Relaxed crystal structures

CdIn2Se4 (Fd-3m), relaxed in r2SCAN+rVV10:
{"group": "Fd-3m", "origin": 2, "cell": {"a": 11.39}, "sites": [["Cd", "8a", 0.125, 0.125, 0.125], ["In", "16d", 0.5, 0.5, 0.5], ["Se", "32e", 0.259, 0.259, 0.259]]}

ZnIn2Se4 (Fd-3m), relaxed in r2SCAN+rVV10:
{"group": "Fd-3m", "origin": 2, "cell": {"a": 11.114}, "sites": [["Zn", "8a", 0.125, 0.125, 0.125], ["In", "16d", 0.5, 0.5, 0.5], ["Se", "32e", 0.2539, 0.2539, 0.2539]]}

MgIn2Se4 (Imma), relaxed in r2SCAN+rVV10:
{"group": "Imma", "cell": {"a": 7.941, "b": 8.005, "c": 11.218}, "sites": [["In", "4e", 0, 0.25, 0.3647], ["In", "4a", 0, 0, 0], ["Mg", "4d", 0.25, 0.25, 0.75], ["Se", "8h", 0, 0.9767, 0.2419], ["Se", "8i", 0.2384, 0.25, 0.9914]]}

ScInSe3 (R3c), relaxed in r2SCAN:
{"group": "R3c", "cell": {"a": 6.848, "c": 18.548}, "sites": [["In", "6a", 0, 0, 0.355], ["Sc", "6a", 0, 0, 0.1562], ["Se", "18b", 0.3008, -0.0123, 0.249]]}

ScIn3Se6 (R3), relaxed in r2SCAN+rVV10:
{"group": "R3", "cell": {"a": 6.871, "c": 18.49}, "sites": [["In", "3a", 0, 0, 0.355], ["Sc", "3a", 0, 0, 0.1501], ["In", "3a", 0, 0, 0.8519], ["In", "3a", 0, 0, 0.6469], ["Se", "9b", 0.2988, -0.0018, 0.2476], ["Se", "9b", 0.6906, -0.0093, 0.7481]]}

YIn3Se6 (R3), relaxed in r2SCAN:
{"group": "R3", "cell": {"a": 7.002, "c": 18.832}, "sites": [["In", "3a", 0, 0, 0.355], ["Y", "3a", 0, 0, 0.1508], ["In", "3a", 0, 0, 0.8557], ["In", "3a", 0, 0, 0.6517], ["Se", "9b", 0.3074, 0.0013, 0.2532], ["Se", "9b", 0.7078, 0.0102, 0.7506]]}

LuIn3Se6 (R3), no spin, relaxed in r2SCAN+rVV10:
{"group": "R3", "cell": {"a": 6.941, "c": 18.657}, "sites": [["In", "3a", 0, 0, 0.355], ["Lu", "3a", 0, 0, 0.1507], ["In", "3a", 0, 0, 0.8539], ["In", "3a", 0, 0, 0.6495], ["Se", "9b", 0.3046, 0.0003, 0.251], ["Se", "9b", 0.701, 0.0025, 0.7495]]}

YIn3Se6 (R3), relaxed in r2SCAN+rVV10:
{"group": "R3", "cell": {"a": 6.982, "c": 18.736}, "sites": [["In", "3a", 0, 0, 0.355], ["Y", "3a", 0, 0, 0.1504], ["In", "3a", 0, 0, 0.8558], ["In", "3a", 0, 0, 0.6514], ["Se", "9b", 0.3076, 0.0013, 0.2532], ["Se", "9b", 0.7079, 0.0105, 0.7507]]}

CdIn2Se4 (P-42m), relaxed in r2SCAN+rVV10:
{"group": "P-42m", "cell": {"a": 5.802, "c": 5.953}, "sites": [["Cd", "1a", 0, 0, 0], ["In", "2f", 0.5, 0, 0.5], ["Se", "4n", 0.2746, 0.2746, 0.2323]]}
